Relaxed surfaces of HgBa7Sr6O28 (P-1)

Miller indices refer to the conventional cell with roughly a = 7.5 Å, b = 10.3 Å, c = 10.1 Å, alpha = 59.8°, beta = 90.8°, gamma = 79.2°. A slab's termination, or an adsorbate's site, needn't be the most stable one. Unless it was free, the lattice is the bulk crystal's, which may come from another functional.

A (032) slab (28 Ba, 4 Hg, 112 O and 24 Sr atoms), relaxed in r2SCAN with the first 84 atoms held:
168
Lattice="7.5457 0 0 3.2661 26.432 0 0 0 27.3031" pbc="T T F"
O 3.65 3.735 11.22
O 7.519 7.364 11.235
O 7.173 18.773 11.232
O 3.893 0.022 11.286
O 7.376 3.644 11.257
O 3.245 11.55 11.282
O 7.375 14.998 11.276
O 3.502 15.081 11.254
O 7.013 22.659 11.259
O 6.871 10.837 11.423
O 3.022 22.326 11.382
O 3.616 26.059 11.358
O 3.403 7.252 11.464
O 3.743 18.494 11.486
Sr 1.675 5.428 11.935
Sr 5.515 16.781 11.936
Sr 8.734 20.724 11.935
Ba 1.766 1.786 11.956
Sr 5.432 2.012 12.047
Ba 5.572 5.669 11.97
Ba 1.701 9.396 11.992
Hg 5.473 9.396 11.992
Ba 5.375 13.124 12.013
Sr 1.726 13.365 12.048
Ba 9.181 17.006 12.027
Ba 5.123 20.701 11.965
Sr 5.479 24.5 12.049
Ba 9.09 24.524 12.018
O 7.204 0.299 12.497
O 7.543 11.54 12.519
O 4.076 7.955 12.56
O 3.051 19.166 12.625
O 3.646 22.898 12.601
O 7.445 3.712 12.729
O 3.572 3.795 12.707
O 7.702 7.242 12.701
O 3.428 11.429 12.748
O 3.571 15.148 12.726
O 7.053 18.77 12.697
O 7.2 22.566 12.724
O 3.774 0.019 12.751
O 7.297 15.057 12.763
O 8.988 20.771 14.54
O 5.317 2.154 14.602
O 1.901 5.602 14.596
O 5.574 5.685 14.574
O 1.7 9.377 14.552
O 9.085 13.262 14.579
O 9.232 17.058 14.606
O 5.168 20.68 14.577
O 5.312 24.4 14.555
O 1.397 1.441 14.743
O 5.094 12.93 14.702
O 5.689 16.663 14.678
O 5.815 9.098 14.806
O 8.742 24.288 14.784
Hg 0 0 15.312
Ba 3.773 0 15.312
Ba 7.447 3.727 15.333
Sr 7.587 7.385 15.256
Ba 3.707 7.61 15.347
Sr 3.261 11.328 15.255
Ba 7.196 11.304 15.285
Ba 3.616 15.128 15.338
Ba 7.104 18.822 15.276
Sr 7.014 22.464 15.255
Ba 3.365 22.705 15.29
Sr 3.798 3.968 15.368
Sr 7.551 15.104 15.369
Sr 3.225 19.047 15.368
O 2.07 2.144 15.839
O 4.997 17.334 15.817
O 5.123 9.769 15.945
O 5.718 13.502 15.921
O 9.414 24.991 15.88
O 5.644 5.752 16.046
O 1.58 9.374 16.017
O 1.727 13.17 16.044
O 5.237 20.747 16.049
O 8.91 20.83 16.027
O 5.495 24.278 16.021
O 5.5 2.032 16.068
O 1.824 5.661 16.083
O 9.112 17.055 16.071
O 1.915 1.82 7.864
O 1.792 9.429 7.907
O 5.278 13.031 7.893
O 5.597 16.596 7.925
O 9.037 24.496 7.907
O 5.235 5.312 7.971
O 1.708 5.602 7.957
O 9.088 13.154 7.996
O 8.671 20.971 7.968
O 5.26 24.392 8.017
O 4.757 20.19 8.138
O 5.858 8.983 8.215
O 8.876 16.653 8.218
O 6.007 1.41 8.357
Ba 7.311 3.664 8.61
Ba 3.737 7.502 8.632
Ba 7.21 11.179 8.582
Ba 3.523 15.091 8.625
Ba 7.16 18.769 8.611
Ba 3.277 22.513 8.662
Ba 7.115 26.422 8.667
Sr 3.4 3.747 8.77
Sr 7.693 7.425 8.839
Sr 7.159 14.804 8.767
Sr 7.216 22.79 8.834
Sr 3.473 26.166 8.784
Sr 3.329 11.411 8.862
Hg 3.394 18.805 8.857
O 5.445 20.923 9.203
O 1.748 1.764 9.345
O 5.751 5.787 9.293
O 5.12 9.679 9.304
O 9.534 17.348 9.326
O 5.24 2.155 9.393
O 1.83 5.575 9.443
O 1.69 9.418 9.393
O 5.33 13.098 9.383
O 5.588 16.68 9.417
O 8.85 20.85 9.446
O 9.064 24.529 9.398
O 9.027 13.125 9.491
O 5.233 24.426 9.511
O 3.507 11.403 17.792
O 7.258 22.704 17.813
O 3.644 3.822 17.86
O 7.779 7.241 17.91
O 7.221 11.299 17.906
O 7.435 14.978 17.858
O 3.151 19.148 17.886
O 3.409 22.73 17.92
O 7.049 26.41 17.91
O 7.268 3.609 18.011
O 3.725 7.632 17.959
O 6.751 18.48 17.977
O 3.62 26.149 17.999
O 3.295 14.905 18.1
Hg 5.345 17.023 18.447
Sr 5.411 24.417 18.441
Sr 5.326 1.971 18.464
Sr 2.073 5.649 18.533
Sr 5.266 9.662 18.519
Sr 9.07 13.038 18.469
Sr 9.126 21.024 18.536
Ba 1.624 9.406 18.636
Ba 5.463 13.315 18.641
Ba 1.736 1.895 18.671
Ba 5.708 5.733 18.694
Ba 9.125 17.059 18.692
Ba 5.217 20.738 18.678
Ba 9.075 24.649 18.721
O 7.012 7.987 18.946
O 7.161 0.413 19.088
O 7.409 19.175 19.085
O 3.983 15.639 19.166
O 3.765 3.794 19.346
O 7.784 4.084 19.332
O 3.479 11.437 19.286
O 7.614 14.858 19.335
O 7.197 22.675 19.308
O 3.558 7.576 19.44
O 7.248 11.333 19.396
O 3.142 19.232 19.378
O 3.461 22.797 19.41
O 6.948 26.399 19.396

A (021) slab (21 Ba, 3 Hg, 84 O and 18 Sr atoms), relaxed in r2SCAN with the first 60 atoms held:
126
Lattice="7.5457 0 0 -2.2074 17.3562 0 0 0 31.4294" pbc="T T F"
O 1.715 0.567 12.209
O 3.245 10.566 12.201
O -0.675 9.893 12.476
Ba 5.375 12.25 12.618
Sr 1.726 12.494 12.606
O 3.571 14.374 12.931
O -0.027 6.448 12.956
O -0.249 14.292 12.984
O 3.403 6.382 13.202
Ba 1.701 8.588 13.31
Hg 5.473 8.588 13.31
O -0.002 10.793 13.417
O 3.65 2.884 13.635
O -0.17 2.801 13.689
O 3.428 10.727 13.663
Sr 1.675 4.682 14.013
Ba 5.572 4.925 14.001
O 4.076 7.282 14.143
O 0.156 6.609 14.418
O 1.686 16.608 14.41
O -1.857 16.234 14.557
Ba 1.766 1.111 14.73
Sr 5.432 1.35 14.777
O -0.101 3.149 15.121
O 3.572 3.226 15.084
O 1.54 12.877 15.11
O 5.094 12.575 15.294
Sr 0.005 14.836 15.532
Ba 3.616 14.853 15.498
O 4.997 17.111 15.546
O 1.7 9.059 15.827
O 1.566 16.885 15.848
O 5.815 8.833 16.129
Sr 3.261 11.108 16.143
Ba -0.35 11.09 16.177
O 5.718 13.369 16.381
O 1.901 5.361 16.592
O 5.574 5.439 16.554
O 1.727 13.067 16.565
Sr 0.041 7.238 16.898
Ba 3.707 7.476 16.945
O 5.123 9.71 17.119
O 5.317 1.978 17.257
O 1.58 9.336 17.265
O 1.397 1.306 17.532
Ba -0.099 3.663 17.674
Sr 3.798 3.906 17.662
O 1.824 5.704 18.04
O 5.644 5.787 17.987
O -0.162 15.217 18.012
O 3.268 15.151 18.258
Hg 0 0 18.366
Ba 3.773 0 18.366
O 2.07 2.205 18.473
O 5.5 2.139 18.719
O -0.305 11.57 18.745
O 3.515 11.652 18.691
Sr 1.54 13.45 19.069
Ba 5.437 13.693 19.057
O 3.941 16.051 19.199
O 1.216 14.753 7.885
O 4.89 15.829 8.185
Ba -0.105 16.916 8.355
O 5.349 11.449 8.549
O 1.578 11.442 8.693
Hg 3.433 17.179 8.76
Ba 3.447 13.482 8.931
O 4.104 0.993 9.066
Sr -0.261 13.193 9.203
O 1.791 7.839 9.283
O 1.376 15.077 9.335
O 5.604 15.174 9.301
O 5.834 7.452 9.622
Ba -0.337 9.65 9.616
Sr 3.352 9.92 9.866
O 1.676 4.102 10.027
O 5.324 11.701 10.021
O 5.315 3.92 10.157
O 1.525 11.692 10.167
Ba 3.719 6.083 10.386
Sr 0.131 6.052 10.581
O 5.142 8.327 10.611
O 1.67 0.364 10.741
O 1.687 8.112 10.744
Sr 3.453 2.393 11.024
Ba -0.258 2.393 11.164
O 6.066 0.072 11.45
O 5.756 4.623 11.388
O 1.821 4.319 11.498
O 3.538 14.058 11.485
O -0.239 13.931 11.556
Sr -2.008 15.827 11.946
Ba 1.63 16.105 11.852
O 5.199 1.028 12.153
O 0.227 7.562 19.536
O 3.697 7.937 19.531
O -0.005 15.408 19.451
Ba 1.647 9.831 19.903
O 3.649 4.232 20.136
Sr 5.249 10.139 20.097
O 3.367 12.081 20.085
O -0.188 11.94 20.157
O -0.235 4.083 20.308
O -0.524 8.484 20.393
Sr 2.029 6.111 20.462
Ba 5.673 6.272 20.604
O 3.778 0.515 20.915
O 0.327 0.296 21.04
O 3.541 8.105 20.987
Sr 5.349 2.559 21.082
Ba 1.758 2.51 21.313
O 1.757 14.281 21.507
O 3.757 4.477 21.602
O 0.181 4.739 21.571
O 5.471 14.356 21.618
Sr -0.104 16.031 21.807
O 7.178 1.17 22.022
Ba 3.594 16.306 22.064
O 5.333 11.143 22.247
O 3.679 0.791 22.373
O 1.861 10.824 22.47
Sr 3.61 12.687 22.478
Ba -0.31 12.455 22.748
O 1.688 14.564 22.95
O 5.487 14.614 23.08
O 1.908 11.315 23.726

A (011) slab (14 Ba, 2 Hg, 56 O and 12 Sr atoms), relaxed in r2SCAN with the first 42 atoms held:
84
Lattice="7.5457 0 0 -2.0722 9.9656 0 0 0 33.4192" pbc="T T F"
O 0.35 0.965 12.91
O 3.893 1.362 12.974
O 1.862 7.182 13.034
O 5.853 7.537 13.029
Sr 0.14 9.231 13.041
Ba 3.751 9.264 13.021
O 3.65 4.885 14.148
O 7.204 1.219 14.208
Ba 1.766 2.802 14.193
O -0.17 4.787 14.152
O 3.774 0.871 14.353
Sr 5.432 2.984 14.354
Sr 1.675 6.243 15.386
O -0.027 8.301 15.372
Ba 5.572 6.458 15.499
O -0.101 4.36 15.563
O 3.572 4.446 15.57
O 3.403 8.12 15.55
O 1.397 1.548 16.706
O 0.156 7.698 16.713
Hg 0 0 16.762
Ba 3.773 0 16.762
O 5.317 2.267 16.81
O 4.076 8.418 16.818
O 2.07 1.846 17.973
Ba -0.099 3.507 18.024
O 1.901 5.52 17.953
O 5.574 5.606 17.96
Sr 3.798 3.723 18.137
O 5.5 1.664 18.152
Sr 0.041 6.981 19.169
O 1.7 9.094 19.17
Ba 3.707 7.164 19.33
O -1.73 8.746 19.316
O 1.824 5.081 19.375
O 5.644 5.179 19.371
Ba 1.722 0.702 20.503
Sr 5.333 0.734 20.482
O -0.38 2.429 20.495
O 3.612 2.783 20.489
O 1.58 8.603 20.55
O 5.123 9 20.614
O -0.518 6.409 7.916
Ba 1.989 5.183 8.016
O 3.359 7.343 8.034
O 4.068 3.736 8.127
Hg 5.571 4.965 8.138
O 5.847 0.614 9.14
O 1.98 0.489 9.189
O 0.154 6.811 9.168
Ba 5.533 8.479 9.197
O 3.451 6.788 9.416
Sr 1.88 8.757 9.477
Ba 3.915 2.233 10.326
O 1.71 4.05 10.256
O 1.976 0.013 10.606
O 5.827 0.15 10.556
Sr 0.218 1.855 10.557
O 6.092 3.61 10.739
O 1.763 3.637 11.672
Ba -0.222 5.668 11.705
Sr 3.388 5.697 11.701
O 5.225 7.398 11.686
O 1.664 7.747 11.692
O 5.217 4.014 11.864
O 0.354 5.887 21.641
O 3.699 2.159 21.796
O 0.296 2.547 21.794
O 3.677 6.364 21.802
Sr 2.157 4.275 21.87
Ba 5.714 4.275 22.025
O -0.636 6.649 22.335
O 3.457 9.856 22.867
Sr 5.218 8.089 23.009
O -0.307 9.858 23.047
Ba 1.594 7.827 23.05
O 3.639 5.963 23.204
Sr 3.781 1.411 24.102
O 5.555 2.909 24.114
O 1.982 3.274 24.157
O 3.448 9.461 24.302
Ba -0.099 1.534 24.353
O -0.359 9.237 24.358
O 2.061 2.701 25.386
